Relaxed surfaces of RbICl (I4/mmm)

Miller indices refer to the conventional cell with roughly a = 4.6 Å, c = 23.3 Å. A slab's termination, or an adsorbate's site, needn't be the most stable one. Unless it was free, the lattice is the bulk crystal's, which may come from another functional.

A (110) slab (10 Cl, 10 I and 10 Rb atoms), relaxed in r2SCAN+rVV10:
30
Lattice="6.4097 0 0 -3.2048 11.4265 0 0 0 28.7193" pbc="T T F"
I 3.205 1.394 7.922
Cl 3.205 4.407 7.949
Cl 0 7.02 7.949
I 0 10.033 7.922
Rb 0 3.822 7.965
Rb 3.205 7.605 7.965
Rb 3.205 3.762 11.146
Rb 0 7.665 11.146
I 0 1.39 11.158
Cl 0 4.399 11.152
Cl 3.205 7.027 11.152
I 3.205 10.037 11.158
I 3.205 1.39 14.36
Rb 0 3.777 14.36
Cl 3.205 4.398 14.36
Cl 0 7.028 14.36
Rb 3.205 7.65 14.36
I 0 10.036 14.36
I 0 1.39 17.561
Rb 3.205 3.762 17.573
Cl 0 4.399 17.567
Cl 3.205 7.027 17.567
Rb 0 7.665 17.573
I 3.205 10.037 17.561
I 3.205 1.394 20.797
Rb 0 3.822 20.755
Cl 3.205 4.407 20.77
Cl 0 7.02 20.77
Rb 3.205 7.605 20.755
I 0 10.033 20.797

A (112) slab (10 Cl, 10 I and 10 Rb atoms), relaxed in r2SCAN+rVV10 with the first 12 atoms held:
30
Lattice="6.4097 0 0 0 11.8674 0 0 0 30.6856" pbc="T T F"
Rb 0 1.901 12.43
Cl 3.205 2.506 12.599
Cl 0 5.034 13.309
Rb 3.205 5.639 13.478
I 0 7.933 14.122
I 0 10.609 14.872
Rb 3.205 1.035 15.515
Cl 0 1.64 15.685
Cl 3.205 4.169 16.394
Rb 0 4.774 16.564
I 3.205 7.067 17.207
I 3.205 9.744 17.958
I 0 9.817 8.025
I 0 0.627 8.746
Rb 3.205 2.791 9.397
Cl 0 3.356 9.47
Cl 3.205 5.872 10.217
Rb 0 6.576 10.39
I 3.205 8.728 11.025
I 3.205 11.395 11.797
Rb 0 0.168 18.614
Cl 3.205 0.784 18.78
Cl 0 3.321 19.469
Rb 3.205 3.918 19.653
I 0 6.26 20.344
I 0 8.928 21.148
Rb 3.205 11.517 21.794
Cl 0 11.808 21.903
Cl 3.205 2.746 22.638
Rb 0 3.033 22.678

A (001) slab (2 Cl, 2 I and 2 Rb atoms), relaxed in r2SCAN+rVV10:
6
Lattice="4.5323 0 0 0 4.5323 0 0 0 24.7001" pbc="T T F"
Cl 0 0 7.951
Rb 2.266 2.266 8.6
I 0 0 10.953
I 0 0 13.747
Rb 2.266 2.266 16.1
Cl 0 0 16.749

A (114) slab (10 Cl, 10 I and 10 Rb atoms), relaxed in r2SCAN+rVV10:
30
Lattice="6.4097 0 0 3.2048 13.1015 0 0 0 28.9802" pbc="T T F"
Rb 6.41 3.375 7.982
I 3.205 10.452 8.141
Cl 3.205 3.619 8.202
Cl 6.41 6.128 9.524
Rb 3.205 6.555 9.647
I 3.205 12.81 9.589
Rb 3.205 1.718 10.779
Cl 6.41 2.153 11.035
I 6.41 8.714 10.961
Cl 3.205 4.598 12.255
I 6.41 11.114 12.359
Rb 6.41 5.151 12.635
Rb 6.41 0.101 13.62
I 3.205 7.211 13.773
Cl 3.205 0.699 13.898
Cl 6.41 2.995 15.083
I 3.205 9.584 15.207
Rb 3.205 3.593 15.36
Rb 6.41 11.645 16.345
I 6.41 5.682 16.621
Cl 3.205 12.197 16.725
Cl 3.205 1.541 17.945
I 6.41 8.082 18.019
Rb 6.41 1.976 18.201
Rb 3.205 10.24 19.333
I 3.205 3.986 19.391
Cl 6.41 10.668 19.456
Cl 6.41 0.075 20.778
I 3.205 6.343 20.839
Rb 3.205 0.319 20.999

A (110) slab (14 Cl, 14 I and 14 Rb atoms), relaxed in r2SCAN+rVV10 with the first 6 atoms held:
42
Lattice="6.4097 0 0 -3.2048 11.4265 0 0 0 35.129" pbc="T T F"
I 0 1.39 17.565
Rb 3.205 3.772 17.565
Cl 0 4.4 17.565
Cl 3.205 7.026 17.565
Rb 0 7.655 17.565
I 3.205 10.037 17.565
I 3.205 1.394 7.922
Cl 3.205 4.407 7.949
Cl 0 7.02 7.949
I 0 10.033 7.922
Rb 0 3.822 7.965
Rb 3.205 7.605 7.965
Rb 3.205 3.762 11.146
Rb 0 7.665 11.146
I 0 1.39 11.158
Cl 0 4.399 11.152
Cl 3.205 7.027 11.152
I 3.205 10.037 11.158
I 3.205 1.39 14.36
Rb 0 3.777 14.36
Cl 3.205 4.398 14.36
Cl 0 7.028 14.36
Rb 3.205 7.65 14.36
I 0 10.036 14.36
I 3.205 1.39 20.769
Rb 0 3.777 20.769
Cl 3.205 4.398 20.769
Cl 0 7.028 20.769
Rb 3.205 7.65 20.769
I 0 10.036 20.769
I 0 1.39 23.971
Rb 3.205 3.762 23.983
Cl 0 4.399 23.977
Cl 3.205 7.027 23.977
Rb 0 7.665 23.983
I 3.205 10.037 23.971
I 3.205 1.394 27.207
Rb 0 3.822 27.164
Cl 3.205 4.407 27.18
Cl 0 7.02 27.18
Rb 3.205 7.605 27.164
I 0 10.033 27.207
